Relaxed crystal structures

PbGe3Se4 (Pm), relaxed in rev-vdW-DF2:
{"group": "Pm", "cell": {"a": 4.445, "b": 3.986, "c": 11.235, "beta": 90.17}, "sites": [["Pb", "1a", 0, 0, 0], ["Ge", "1a", 0.2732, 0, 0.5052], ["Ge", "1b", 0.536, 0.5, 0.2723], ["Ge", "1b", 0.7837, 0.5, 0.756], ["Se", "1a", 0.4049, 0, 0.7383], ["Se", "1a", 0.9213, 0, 0.2603], ["Se", "1b", 0.4587, 0.5, 0.0466], ["Se", "1b", 0.8948, 0.5, 0.5349]]}

GeS (Pnma), relaxed in rev-vdW-DF2:
{"group": "Pnma", "cell": {"a": 10.566, "b": 3.68, "c": 4.305}, "sites": [["Ge", "4c", 0.1225, 0.25, 0.1287], ["S", "4c", 0.8502, 0.25, 0.4961]]}

GeSe (Pnma), relaxed in rev-vdW-DF2:
{"group": "Pnma", "cell": {"a": 10.739, "b": 3.816, "c": 4.66}, "sites": [["Ge", "4c", 0.4401, 0.25, 0.1978], ["Se", "4c", 0.148, 0.25, 1.0103]]}

GeSe (Imm2), relaxed in rev-vdW-DF2:
{"group": "Imm2", "cell": {"a": 3.942, "b": 5.662, "c": 4.129}, "sites": [["Ge", "2a", 0, 0, 0], ["Se", "2b", 0, 0.5, 0.0711]]}

GeS (Pca21), relaxed in rev-vdW-DF2:
{"group": "Pca2_1", "cell": {"a": 5.529, "b": 5.565, "c": 5.529}, "sites": [["Ge", "4a", 0.0224, 0.2259, 0.068], ["S", "4a", 0.4786, 0.2224, 0.0233]]}

SnGeS2 (P21/m), relaxed in rev-vdW-DF2:
{"group": "P2_1/m", "cell": {"a": 10.98, "b": 3.851, "c": 4.328, "beta": 90.3}, "sites": [["Sn", "2e", 0.1259, 0.25, 0.1151], ["Ge", "2e", 0.6169, 0.25, 0.3627], ["S", "2e", 0.8386, 0.25, 0.4701], ["S", "2e", 0.3614, 0.25, 0.0035]]}

PbGeS2 (P21/m), relaxed in rev-vdW-DF2:
{"group": "P2_1/m", "cell": {"a": 11.237, "b": 3.994, "c": 4.25, "beta": 84.71}, "sites": [["Pb", "2e", 0.1346, 0.25, 0.1997], ["Ge", "2e", 0.6193, 0.25, 0.614], ["S", "2e", 0.8885, 0.25, 0.274], ["S", "2e", 0.4018, 0.25, -0.2542]]}

SnGeS2 (P21/m), relaxed in rev-vdW-DF2:
{"group": "P2_1/m", "cell": {"a": 11.003, "b": 3.898, "c": 4.204, "beta": 87.1}, "sites": [["Sn", "2e", 0.1368, 0.25, 0.1776], ["Ge", "2e", 0.6232, 0.25, 0.6251], ["S", "2e", 0.8957, 0.25, 0.2606], ["S", "2e", 0.4022, 0.25, -0.2522]]}

SnGeS2 (Pmc21), relaxed in rev-vdW-DF2:
{"group": "Pmc2_1", "cell": {"a": 3.872, "b": 11.136, "c": 4.256}, "sites": [["Sn", "2a", 0, 0.1272, 0.115], ["Ge", "2b", 0.5, 0.3794, 0.64], ["S", "2b", 0.5, 0.1633, 0.5399], ["S", "2a", 0, 0.3591, 0.0142]]}

SnGeS2 (Cmc21), relaxed in rev-vdW-DF2:
{"group": "Cmc2_1", "cell": {"a": 3.902, "b": 22.884, "c": 4.205}, "sites": [["Sn", "4a", 0, 0.0625, 0.115], ["Ge", "4a", 0, 0.682, 0.6307], ["S", "4a", 0, 0.576, 0.5498], ["S", "4a", 0, 0.1767, 0.0218]]}

SnGeS2 (P2/m), relaxed in rev-vdW-DF2:
{"group": "P2/m", "cell": {"a": 11.352, "b": 3.899, "c": 4.172, "beta": 92.88}, "sites": [["Sn", "2m", 0.1281, 0, 0.7839], ["Ge", "2n", 0.3725, 0.5, 0.3599], ["S", "2n", 0.1609, 0.5, 0.2394], ["S", "2m", 0.3562, 0, 0.7454]]}

PbGeS2 (Pmc21), relaxed in rev-vdW-DF2:
{"group": "Pmc2_1", "cell": {"a": 3.927, "b": 11.276, "c": 4.328}, "sites": [["Pb", "2a", 0, 0.1306, 0.115], ["Ge", "2b", 0.5, 0.3777, 0.6612], ["S", "2b", 0.5, 0.1622, 0.5742], ["S", "2a", 0, 0.3669, 0.0293]]}

PbSnGe2S4 (Pm), relaxed in rev-vdW-DF2:
{"group": "Pm", "cell": {"a": 11.213, "b": 3.898, "c": 4.29, "beta": 91.15}, "sites": [["Sn", "1a", 0.127, 0, 0.12], ["Ge", "1b", 0.3758, 0.5, 0.6634], ["S", "1b", 0.1573, 0.5, 0.544], ["S", "1a", 0.3537, 0, 0.0319], ["Pb", "1a", 0.8684, 0, 0.6076], ["Ge", "1b", 0.6145, 0.5, 0.139], ["S", "1b", 0.8276, 0.5, 0.0646], ["S", "1a", 0.6265, 0, 0.5104]]}

Ge2SeS (P21/m), relaxed in rev-vdW-DF2:
{"group": "P2_1/m", "cell": {"a": 10.749, "b": 3.785, "c": 4.379, "beta": 90.63}, "sites": [["Ge", "2e", 0.1143, 0.25, 0.1363], ["Ge", "2e", 0.6315, 0.25, 0.3917], ["S", "2e", 0.8559, 0.25, 0.5007], ["Se", "2e", 0.3496, 0.25, 0.0069]]}
